Relaxed structures from a DFT study of an O vacancy near the interface of amorphous Al2O3 on amorphous InGaZnO4

They can include metastable forms and reference structures, such as a clean host or a free molecule. Learned potentials proposed many of the starting structures, and made any amorphous part.

A reaction's end (Al52Ga20HIn20O157Zn20, charge +1), relaxed in r2SCAN:
270
Lattice="11 0 0 0 11 0 0 0 25.6374" pbc="T T T"
O 7.581 9.499 0.218
O 0.291 9.93 0.248
Ga 8.292 3.769 0.335
In 2.573 3.95 0.505
O 5.699 7.193 0.648
Zn 6.945 0.272 0.669
Zn 3.566 0.539 0.681
Ga 5.691 5.309 1.094
O 8.966 5.343 1.108
In 3.573 7.514 1.085
O 1.391 7.729 1.14
In 9.415 9.099 1.067
O 5.852 3.234 1.178
In 10.953 6.153 1.196
O 3.837 5.39 1.316
O 3.091 2.2 1.636
O 9.078 2.666 1.615
O 3.353 9.801 1.577
Zn 10.979 2.894 1.658
O 0.416 0.975 1.758
Zn 1.476 9.646 1.859
O 0.931 4.465 2.19
O 5.814 0.281 2.323
O 9.644 7.548 2.546
O 8.806 10.599 2.479
Ga 5.796 2.108 2.571
O 6.386 5.552 2.879
Zn 8.443 5.816 2.973
Ga 10.38 0.298 3.107
O 4.295 7.687 3.097
Ga 2.839 2.008 3.431
Zn 8.84 2.861 3.521
O 0.406 9.72 3.51
In 4.289 9.868 3.472
O 1.042 6.705 3.708
O 7.154 2.058 3.828
O 4.59 2.664 3.89
Zn 4.982 4.676 3.991
Ga 1.336 4.859 3.981
Ga 10.731 7.977 3.99
O 2.903 0.332 4.121
In 7.391 10.902 4.15
O 9.332 4.537 4.266
Zn 2.862 7.113 4.272
In 6.024 7.307 4.317
O 1.637 2.986 4.371
O 10.098 1.454 4.508
O 6.035 9.373 4.45
O 3.199 5.181 4.577
O 7.926 6.886 5.014
Zn 1.62 10.178 5.041
O 2.971 8.819 5.143
Ga 5.699 2.382 5.505
O 6.153 4.192 5.539
O 8.774 10.036 5.501
Zn 0.101 2.933 5.663
O 10.658 8.102 5.793
O 0.831 4.874 5.892
O 6.577 0.859 5.959
In 8.24 4.97 5.963
O 5.079 6.799 6.165
In 2.773 4 6.373
In 9.772 0.516 6.517
O 4.113 2.27 6.579
In 8.667 8.218 6.623
Zn 0.272 6.493 6.736
O 0.838 10.713 6.741
O 9.7 2.598 7.046
In 3.867 8.257 6.95
Zn 2.698 0.885 7.129
O 1.464 2.493 7.181
Zn 5.618 5.348 7.414
O 9.389 6.261 7.39
O 4.141 10.357 7.359
O 1.742 7.623 7.61
In 6.319 10.792 7.7
O 7.397 4.399 7.798
O 7.025 8.785 7.838
Ga 0.8 9.23 7.877
O 3.967 4.454 8.032
O 8.402 0.373 8.155
In 8.047 2.513 8.505
Ga 4.375 2.659 8.528
O 10.096 8.978 8.587
O 6.04 1.823 8.651
In 0.208 3.002 8.802
Zn 8.531 5.463 9.014
O 3.282 1.134 9.135
O 4.178 8.261 9.059
O 1.928 9.703 9.347
Ga 3.846 10.161 9.265
O 5.913 6.019 9.351
O 10.896 1.057 9.509
Zn 2.254 7.539 9.579
O 9.395 3.763 9.656
In 6.279 8.068 9.656
O 5.639 10.353 9.921
O 1.667 3.812 10.027
In 9.294 10.901 10.01
Zn 1.586 0.457 10.089
Ga 9.981 7.838 10.096
O 8.32 6.984 10.237
O 4.547 3.318 10.377
Ga 4.688 5.181 10.415
O 0.49 6.877 10.377
Zn 6.041 1.357 10.605
O 8.012 1.487 10.591
O 3.194 6.33 10.779
Ga 2.882 2.897 11.162
O 9.712 9.308 11.262
In 1.247 5.277 11.586
O 2.129 1.321 11.686
In 9.104 2.847 11.721
O 3.438 9.291 11.789
Zn 7.53 6.156 11.927
O 5.926 8.293 11.913
Ga 4.211 7.408 11.996
O 5.378 5.771 12.134
O 10.795 3.826 12.244
Zn 5.147 10.235 12.185
O 5.245 1.155 12.308
O 2.854 4.119 12.508
O 7.851 4.378 12.468
O 10.095 1.104 12.732
Ga 0.919 1.236 13.038
Ga 9.802 8.846 13.039
O 8.371 7.574 13.213
O 0.578 8.247 13.345
Ga 2.331 9.131 13.277
Zn 4.326 4.744 13.501
O 3.239 7.349 13.527
O 0.806 5.539 13.706
Ga 6.737 8.252 13.708
O 7.726 2.141 13.884
O 6.437 10.013 13.939
O 1.509 10.725 13.901
Ga 5.862 1.649 13.977
Al 0.015 4.012 14.003
Al 7.693 3.947 14.169
O 0.925 2.528 14.315
O 5.57 3.49 14.489
O 9.527 9.908 14.492
Al 0.71 6.986 14.591
In 9.333 1.038 14.751
O 9.425 3.879 14.847
O 7.367 5.507 15.08
O 3.151 9.259 15.082
O 5.757 7.624 15.246
Al 3.647 7.529 15.319
O 4.133 5.7 15.363
O 10.225 7.202 15.505
Al 6.321 10.803 15.498
Al 1.951 10.423 15.63
O 3.001 3.463 15.789
O 1.972 6.846 15.781
Al 9.865 8.951 15.938
Al 5.807 5.868 15.961
Al 8.659 6.463 15.972
Al 1.38 2.545 16.06
Al 4.686 3.205 16.107
Al 2.366 5.107 16.078
O 7.904 0.228 16.216
O 0.634 4.281 16.169
O 2.222 1.009 16.273
O 8.247 8.246 16.294
O 0.458 9.659 16.362
O 10.519 1.894 16.47
Al 9.845 3.62 16.66
O 5.566 9.796 16.76
O 5.705 4.334 16.985
Al 6.622 8.313 16.962
H 5.003 1.162 17.156
O 8.027 2.823 17.19
O 8.934 5.176 17.188
O 3.989 7.675 17.286
O 6.717 6.534 17.416
O 4.594 1.962 17.527
O 2.726 10.157 17.643
Al 7.943 1.152 17.724
Al 7.322 4.359 17.664
O 2.536 5.234 17.849
Al 4.21 9.327 17.813
O 1.566 2.593 18.049
Al 2.505 0.995 18.088
Al 0.96 9.58 18.081
Al 2.758 6.896 18.334
O 10.309 3.531 18.506
O 6.512 0.568 18.607
Al 10.878 1.821 18.645
Al 1.158 4.335 18.62
O 1.405 7.971 18.58
O 10.222 9.12 18.63
O 6.858 8.617 18.725
O 0.895 0.232 18.817
O 9.335 0.829 18.759
O 0.127 5.776 18.881
Al 7.256 6.877 19.173
Al 9.478 5.083 19.254
Al 10.728 7.464 19.308
Al 5.244 1.582 19.428
O 7.525 4.785 19.359
O 8.982 6.874 19.393
O 3.514 0.98 19.619
O 4.579 9.389 19.6
Al 9.464 10.319 19.682
Al 6.402 10.011 19.815
O 3.483 6.768 19.945
O 1.882 4.276 20.333
O 5.981 6.455 20.341
O 0.474 1.941 20.439
O 6.04 2.857 20.419
O 7.989 10.276 20.559
Al 0.931 0.229 20.758
Al 6.186 4.686 20.788
Al 4.843 7.805 20.752
O 2.126 9.886 20.833
O 5.58 0.424 20.851
Al 3.809 10.599 20.871
O 9.825 4.724 20.968
O 0.164 7.512 21.025
Al 2.966 5.502 21.055
O 10.438 10.381 21.11
O 6.201 8.839 21.444
Al 1.304 3.043 21.477
O 4.402 4.596 21.606
Al 6.627 1.7 21.837
Al 1.704 8.222 21.793
Al 0.097 5.815 21.851
O 3.608 8.268 22.012
O 1.863 6.299 22.177
Al 7.589 9.655 22.167
O 8.29 2.372 22.263
O 7.212 4.896 22.302
O 2.721 2.464 22.445
Al 8.896 4.238 22.41
O 0.981 0.518 22.555
O 0.478 4.005 22.669
O 3.885 10.988 22.71
Al 4.151 3.405 22.904
Al 10.602 10.268 22.91
O 6.964 0.136 23.008
O 9.059 9.102 23.008
O 5.63 2.459 23.112
O 9.797 5.971 23.096
Al 2.476 0.88 23.301
O 0.79 8.902 23.282
O 5.031 6.449 23.57
Al 4.143 7.911 23.639
Al 6.584 5.776 23.721
Al 5.336 10.844 23.74
Al 9.276 7.484 23.783
Al 8.731 1.769 23.893
O 9.999 0.552 24.211
O 9.33 3.573 24.218
O 7.577 7.186 24.201
O 5.357 9.136 24.242
Al 0.116 3.954 24.359
O 4.049 3.492 24.671
O 2.829 8.047 24.768
O 2.165 0.548 24.96
Al 5.715 2.675 25.017
Al 1.051 8.41 25.026
O 6.69 4.619 25.099
O 5.194 0.839 25.211
O 7.506 1.978 25.179
O 0.998 5.174 25.238
O 10.273 7.686 25.237
Al 6.556 8.243 25.212
O 0.599 2.59 25.361
Al 0.463 0.758 25.524

A reaction's end (Al52Ga20HIn20O157Zn20, charge +1), relaxed in r2SCAN:
270
Lattice="11 0 0 0 11 0 0 0 25.6374" pbc="T T T"
O 7.589 9.503 0.215
O 0.291 9.934 0.247
Ga 8.312 3.76 0.315
In 2.587 3.95 0.498
Zn 6.952 0.273 0.664
Zn 3.57 0.536 0.664
O 5.722 7.206 0.673
Ga 5.704 5.312 1.086
O 8.988 5.33 1.107
In 3.588 7.518 1.078
O 1.4 7.732 1.145
In 9.418 9.098 1.06
O 5.855 3.233 1.173
In 10.964 6.155 1.19
O 3.849 5.392 1.32
O 3.098 2.196 1.634
O 9.081 2.659 1.614
Zn 10.982 2.897 1.645
O 3.349 9.811 1.587
O 0.422 0.977 1.755
Zn 1.471 9.652 1.855
O 0.938 4.462 2.192
O 5.82 0.277 2.332
O 9.627 7.551 2.55
O 8.798 10.603 2.477
Ga 5.784 2.109 2.561
O 6.389 5.552 2.884
Zn 8.446 5.809 2.959
Ga 10.371 0.31 3.093
O 4.292 7.69 3.099
Ga 2.831 2.007 3.425
Zn 8.826 2.868 3.51
O 0.388 9.723 3.506
In 4.28 9.872 3.477
O 1.009 6.699 3.713
O 7.138 2.068 3.826
O 4.581 2.669 3.884
Zn 4.968 4.681 3.977
Ga 1.323 4.853 3.982
Ga 10.71 7.984 3.995
O 2.902 0.34 4.146
In 7.376 10.903 4.132
Zn 2.834 7.112 4.23
O 9.317 4.536 4.276
In 6.018 7.307 4.315
O 1.637 2.982 4.381
O 10.086 1.457 4.506
O 6.018 9.377 4.472
O 3.187 5.187 4.577
O 7.914 6.89 5.028
Zn 1.598 10.184 5.027
O 2.932 8.808 5.126
Ga 5.698 2.387 5.487
O 6.136 4.199 5.541
O 8.744 10.03 5.502
Zn 0.084 2.934 5.662
O 10.645 8.108 5.806
O 0.818 4.866 5.892
O 6.596 0.879 5.959
In 8.213 4.969 5.965
O 5.085 6.791 6.174
In 2.765 3.992 6.365
In 9.742 0.519 6.5
O 4.112 2.262 6.571
In 8.646 8.214 6.624
Zn 0.249 6.479 6.732
O 0.807 10.713 6.728
In 3.825 8.225 6.918
Zn 2.679 0.889 7.082
O 9.687 2.595 7.056
O 1.45 2.493 7.184
O 4.144 10.342 7.297
Zn 5.596 5.333 7.424
O 9.368 6.259 7.398
O 1.713 7.604 7.611
In 6.315 10.787 7.671
O 7.377 4.394 7.811
Ga 0.761 9.211 7.841
O 7.016 8.79 7.854
O 3.951 4.431 8.038
O 8.391 0.37 8.159
In 8.035 2.508 8.515
Ga 4.363 2.639 8.523
O 10.072 8.98 8.606
O 6.026 1.797 8.67
In 0.19 2.995 8.805
Zn 8.525 5.455 9.021
O 4.143 8.246 9.023
O 3.264 1.115 9.097
Ga 3.803 10.154 9.167
O 1.902 9.708 9.294
O 5.883 6.004 9.384
O 10.88 1.069 9.559
Zn 2.233 7.551 9.595
In 6.229 8.049 9.635
O 9.379 3.759 9.672
O 5.572 10.312 9.919
O 1.64 3.811 10.041
In 9.286 10.884 10.009
Zn 1.579 0.446 10.082
Ga 9.954 7.838 10.114
O 8.287 6.979 10.252
O 4.54 3.289 10.396
O 0.468 6.882 10.39
Ga 4.674 5.161 10.467
Zn 6.042 1.391 10.63
O 8.005 1.475 10.602
O 3.174 6.311 10.781
Ga 2.852 2.906 11.169
O 9.675 9.299 11.292
In 1.215 5.276 11.602
O 2.144 1.306 11.682
O 3.284 9.21 11.728
In 9.101 2.817 11.756
Zn 7.568 6.107 11.947
Zn 4.916 10.239 11.933
Ga 4.148 7.365 12.043
O 5.799 8.402 12.064
O 5.361 5.787 12.179
O 5.288 1.04 12.337
O 10.773 3.824 12.279
O 2.859 4.13 12.51
O 7.803 4.327 12.492
O 10.094 1.077 12.766
Ga 0.923 1.226 13.038
Ga 9.784 8.815 13.07
O 8.329 7.556 13.212
Ga 2.284 9.114 13.292
O 0.538 8.251 13.375
Zn 4.324 4.653 13.58
O 3.165 7.337 13.553
O 0.759 5.568 13.691
Ga 6.666 8.176 13.732
O 7.721 2.092 13.893
O 1.513 10.722 13.903
Ga 5.867 1.565 14.024
Al 0.012 4.027 14.053
Al 7.648 3.898 14.205
O 0.914 2.519 14.306
O 6.957 9.927 14.275
H 7.977 9.937 14.394
O 9.464 9.891 14.545
O 5.554 3.393 14.562
Al 0.694 6.989 14.622
In 9.395 1.125 14.812
O 9.397 3.829 14.863
O 7.348 5.489 15.092
O 3.187 9.274 15.056
Al 3.632 7.536 15.339
O 5.722 7.61 15.256
O 4.115 5.71 15.366
O 10.215 7.216 15.539
Al 2.006 10.449 15.639
Al 6.351 10.901 15.71
O 3.01 3.477 15.78
O 1.96 6.856 15.804
Al 5.78 5.827 15.981
Al 8.643 6.47 15.986
Al 1.39 2.563 16.052
O 0.623 4.303 16.082
Al 2.38 5.113 16.083
Al 9.876 8.956 16.057
O 2.251 1.049 16.226
O 7.984 0.298 16.297
Al 4.643 3.083 16.283
O 8.236 8.236 16.327
O 0.495 9.681 16.333
O 10.549 1.919 16.491
Al 9.846 3.636 16.689
O 5.582 9.765 16.792
O 5.697 4.305 17.006
Al 6.61 8.289 16.988
O 8.054 2.867 17.226
O 8.946 5.197 17.198
O 3.979 7.694 17.291
O 6.705 6.507 17.425
O 2.76 10.212 17.602
O 4.435 1.967 17.669
Al 7.315 4.393 17.683
Al 7.978 1.214 17.804
O 2.531 5.248 17.849
Al 4.213 9.346 17.832
Al 2.728 1.132 18.019
O 1.588 2.626 18.03
Al 1.006 9.64 18.057
Al 2.747 6.914 18.339
O 10.352 3.557 18.509
O 10.206 9.141 18.526
O 6.545 0.576 18.61
O 1.414 8.022 18.573
Al 10.947 1.831 18.655
Al 1.183 4.347 18.658
O 6.851 8.598 18.743
O 0.912 0.243 18.82
O 9.377 0.884 18.803
O 0.155 5.804 18.88
Al 7.269 6.874 19.2
Al 5.199 1.603 19.338
Al 9.504 5.108 19.251
Al 10.744 7.496 19.289
O 7.543 4.818 19.374
O 9.001 6.898 19.385
O 4.589 9.4 19.607
O 3.468 0.982 19.711
Al 9.506 10.339 19.655
Al 6.423 10.039 19.805
O 3.484 6.783 19.942
O 0.506 1.958 20.441
O 6.028 2.872 20.39
O 1.905 4.291 20.352
O 5.982 6.46 20.358
O 8.028 10.26 20.535
Al 0.986 0.234 20.718
Al 4.859 7.827 20.747
O 5.601 0.436 20.831
Al 6.183 4.687 20.791
O 2.154 9.862 20.848
Al 3.827 10.616 20.878
O 9.838 4.744 20.962
O 0.178 7.528 21.008
Al 2.982 5.525 21.07
O 10.488 10.366 21.075
Al 1.329 3.046 21.489
O 6.217 8.855 21.451
O 4.412 4.618 21.63
Al 6.616 1.72 21.788
Al 0.106 5.831 21.844
Al 1.722 8.234 21.785
O 3.632 8.247 22.021
Al 7.618 9.666 22.147
O 8.288 2.382 22.236
O 1.866 6.314 22.184
O 7.221 4.901 22.303
Al 8.905 4.236 22.396
O 1.007 0.518 22.532
O 2.732 2.475 22.472
O 0.484 4.012 22.665
O 3.908 10.99 22.717
Al 4.165 3.411 22.91
Al 10.632 10.272 22.877
O 7.001 0.148 23.003
O 9.083 9.108 22.994
O 5.643 2.459 23.105
O 9.812 5.981 23.096
Al 2.492 0.877 23.295
O 0.804 8.905 23.282
O 5.048 6.452 23.629
Al 4.159 7.916 23.648
Al 6.604 5.779 23.724
Al 5.368 10.849 23.729
Al 9.292 7.494 23.776
Al 8.714 1.746 23.858
O 10.011 0.556 24.185
O 9.334 3.568 24.205
O 7.597 7.19 24.206
O 5.371 9.145 24.25
Al 0.119 3.954 24.351
O 4.07 3.496 24.678
O 2.841 8.059 24.775
O 2.166 0.547 24.954
Al 5.729 2.673 25.011
Al 1.06 8.417 25.021
O 6.711 4.624 25.107
O 5.21 0.838 25.21
O 7.517 1.978 25.172
O 1.008 5.168 25.239
O 10.285 7.688 25.238
Al 6.566 8.243 25.21
O 0.602 2.591 25.359
Al 0.462 0.76 25.506

A reaction's end (Al52Ga20HIn20O157Zn20, charge +1), relaxed in r2SCAN:
270
Lattice="11 0 0 0 11 0 0 0 25.6374" pbc="T T T"
O 7.585 9.495 0.216
O 0.288 9.928 0.247
Ga 8.305 3.753 0.311
In 2.582 3.947 0.493
Zn 6.943 0.265 0.656
Zn 3.565 0.531 0.661
O 5.713 7.198 0.664
Ga 5.7 5.307 1.082
O 8.979 5.326 1.098
In 3.581 7.511 1.081
O 1.395 7.726 1.141
In 9.416 9.092 1.059
O 5.855 3.229 1.169
In 10.957 6.149 1.179
O 3.845 5.386 1.316
O 3.095 2.193 1.628
O 9.082 2.656 1.608
Zn 10.983 2.894 1.643
O 3.35 9.806 1.584
O 0.421 0.974 1.751
Zn 1.472 9.644 1.853
O 0.932 4.466 2.187
O 5.822 0.272 2.329
O 9.636 7.542 2.546
O 8.805 10.592 2.478
Ga 5.79 2.103 2.558
O 6.39 5.551 2.876
Zn 8.445 5.807 2.953
Ga 10.378 0.301 3.092
O 4.29 7.689 3.1
Ga 2.836 2.002 3.419
Zn 8.83 2.866 3.504
O 0.399 9.72 3.509
In 4.283 9.87 3.474
O 1.03 6.706 3.719
O 7.146 2.062 3.821
O 4.586 2.663 3.879
Zn 4.978 4.674 3.972
Ga 1.335 4.861 3.973
Ga 10.719 7.979 3.99
O 2.901 0.335 4.139
In 7.381 10.896 4.128
O 9.323 4.534 4.267
Zn 2.849 7.117 4.261
In 6.016 7.304 4.316
O 1.644 2.989 4.366
O 10.095 1.452 4.5
O 6.021 9.373 4.469
O 3.199 5.187 4.57
O 7.916 6.891 5.019
Zn 1.606 10.178 5.039
O 2.956 8.817 5.147
Ga 5.705 2.382 5.485
O 6.147 4.194 5.533
O 8.75 10.028 5.501
Zn 0.092 2.933 5.639
O 10.651 8.106 5.8
O 6.593 0.866 5.948
O 0.828 4.867 5.89
In 8.22 4.974 5.955
O 5.09 6.802 6.183
In 2.775 3.987 6.349
In 9.758 0.513 6.492
O 4.12 2.259 6.565
In 8.653 8.212 6.618
Zn 0.266 6.487 6.728
O 0.818 10.708 6.743
In 3.852 8.248 6.945
O 9.701 2.593 7.04
Zn 2.706 0.879 7.102
O 1.465 2.476 7.158
O 4.151 10.353 7.349
Zn 5.605 5.347 7.434
O 9.379 6.265 7.389
O 1.731 7.618 7.619
In 6.322 10.782 7.668
O 7.387 4.409 7.803
O 7.032 8.787 7.863
Ga 0.784 9.221 7.874
O 3.956 4.441 8.015
O 8.399 0.379 8.147
In 8.043 2.518 8.487
Ga 4.372 2.656 8.513
O 6.038 1.813 8.631
O 10.091 8.997 8.626
In 0.214 3.005 8.765
Zn 8.523 5.481 9.014
O 3.275 1.135 9.121
O 4.176 8.264 9.051
Ga 3.839 10.167 9.247
O 1.925 9.712 9.334
O 5.904 5.998 9.399
O 10.873 1.105 9.585
O 9.403 3.775 9.629
Zn 2.264 7.552 9.591
In 6.263 8.052 9.663
O 5.62 10.347 9.946
O 1.645 3.834 10.007
In 9.286 10.888 9.993
Zn 1.573 0.455 10.081
Ga 9.973 7.855 10.139
O 8.316 6.984 10.262
O 4.54 3.298 10.376
O 0.496 6.91 10.396
Ga 4.694 5.157 10.484
Zn 6.047 1.332 10.562
O 8.013 1.495 10.598
O 3.205 6.333 10.788
Ga 2.846 2.905 11.129
O 9.685 9.328 11.301
In 9.185 2.867 11.645
In 1.252 5.311 11.589
O 2.116 1.328 11.677
O 3.414 9.265 11.788
O 5.91 8.277 11.947
Zn 7.505 6.158 11.96
Ga 4.2 7.377 12.041
Zn 5.119 10.193 12.136
O 5.362 5.732 12.206
O 5.227 1.112 12.272
O 10.813 3.877 12.261
O 7.88 4.355 12.447
O 2.845 4.13 12.471
O 10.08 1.153 12.773
Ga 0.923 1.243 13.05
Ga 9.784 8.872 13.09
O 8.349 7.595 13.238
Ga 2.317 9.13 13.287
O 0.553 8.264 13.367
O 3.206 7.349 13.548
Zn 4.237 4.695 13.599
O 0.836 5.578 13.721
Ga 6.724 8.29 13.736
Ga 5.879 1.787 13.793
O 1.514 10.732 13.9
O 7.664 2.181 13.999
Al 0.074 4.04 14.028
O 6.435 10.071 13.96
Al 7.842 3.985 14.157
O 0.967 2.549 14.301
O 5.309 3.329 14.598
Al 0.69 7.014 14.624
O 9.517 9.922 14.557
In 9.358 1.056 14.787
O 9.478 3.866 14.839
O 7.365 5.471 15.069
O 3.183 9.284 15.068
H 5.334 0.964 15.179
O 5.761 7.607 15.242
Al 3.639 7.547 15.339
O 4.109 5.723 15.378
O 10.204 7.219 15.544
Al 1.99 10.451 15.641
Al 6.372 10.721 15.573
O 2.944 3.512 15.833
O 1.956 6.887 15.812
Al 5.792 5.824 15.947
Al 8.626 6.49 16.01
Al 9.876 8.968 16.026
Al 1.368 2.562 16.064
O 0.604 4.312 16.139
Al 2.33 5.143 16.105
O 7.886 0.306 16.214
O 2.249 1.052 16.228
Al 4.565 3.132 16.323
O 8.217 8.276 16.303
O 0.499 9.672 16.348
O 10.528 1.91 16.445
Al 9.854 3.631 16.68
O 5.59 9.748 16.78
O 5.697 4.315 16.988
Al 6.598 8.266 16.996
O 8.046 2.847 17.2
O 8.94 5.181 17.183
O 3.996 7.694 17.296
O 6.745 6.493 17.394
O 2.759 10.213 17.614
O 4.414 1.982 17.68
Al 7.315 4.371 17.667
Al 7.932 1.187 17.755
Al 4.216 9.353 17.829
O 2.525 5.26 17.866
Al 2.712 1.126 18.027
O 1.56 2.609 18.041
Al 1.002 9.627 18.068
Al 2.76 6.92 18.349
O 10.325 3.536 18.51
O 10.207 9.123 18.54
O 6.525 0.558 18.609
Al 1.169 4.34 18.648
O 1.418 8.011 18.585
O 9.349 0.847 18.743
Al 10.921 1.817 18.664
O 6.836 8.575 18.745
O 0.895 0.233 18.825
O 0.138 5.789 18.874
Al 9.492 5.091 19.249
Al 7.265 6.853 19.198
Al 5.187 1.592 19.341
Al 10.739 7.482 19.289
O 7.532 4.803 19.361
O 8.993 6.883 19.38
O 4.583 9.394 19.606
Al 9.494 10.327 19.646
O 3.456 0.974 19.717
Al 6.412 10.028 19.804
O 3.487 6.776 19.951
O 1.893 4.28 20.346
O 0.477 1.946 20.448
O 6.022 2.86 20.387
O 5.977 6.445 20.352
O 8.018 10.252 20.529
Al 0.973 0.224 20.72
O 5.591 0.426 20.834
Al 6.174 4.673 20.787
Al 4.857 7.815 20.752
O 2.14 9.853 20.845
Al 3.815 10.604 20.88
O 9.827 4.733 20.961
O 0.169 7.515 21.01
Al 2.973 5.511 21.066
O 10.469 10.367 21.075
Al 1.315 3.036 21.484
O 6.214 8.842 21.451
O 4.404 4.603 21.623
Al 6.609 1.709 21.785
Al 0.099 5.82 21.844
Al 1.715 8.224 21.783
O 3.626 8.25 22.02
Al 7.613 9.658 22.144
O 8.281 2.373 22.233
O 1.861 6.304 22.18
O 7.213 4.891 22.297
Al 8.896 4.225 22.395
O 0.999 0.507 22.532
O 2.721 2.466 22.467
O 0.477 4.005 22.661
O 3.899 10.982 22.717
Al 4.157 3.398 22.905
Al 10.622 10.264 22.876
O 6.997 0.14 23.001
O 9.076 9.099 22.991
O 5.635 2.448 23.1
O 9.805 5.971 23.095
Al 2.484 0.869 23.294
O 0.797 8.896 23.279
O 5.042 6.449 23.612
Al 4.154 7.913 23.646
Al 6.597 5.773 23.718
Al 5.361 10.844 23.726
Al 9.286 7.486 23.773
Al 8.707 1.736 23.855
O 10.004 0.547 24.185
O 9.327 3.558 24.2
O 7.59 7.183 24.201
O 5.367 9.14 24.247
Al 0.112 3.947 24.347
O 4.064 3.488 24.673
O 2.837 8.053 24.774
O 2.16 0.54 24.953
Al 5.723 2.668 25.007
Al 1.056 8.412 25.019
O 6.703 4.616 25.099
O 5.204 0.832 25.207
O 7.511 1.971 25.169
O 1.003 5.162 25.231
O 10.279 7.682 25.234
Al 6.562 8.237 25.207
O 0.597 2.585 25.355
Al 0.456 0.754 25.505
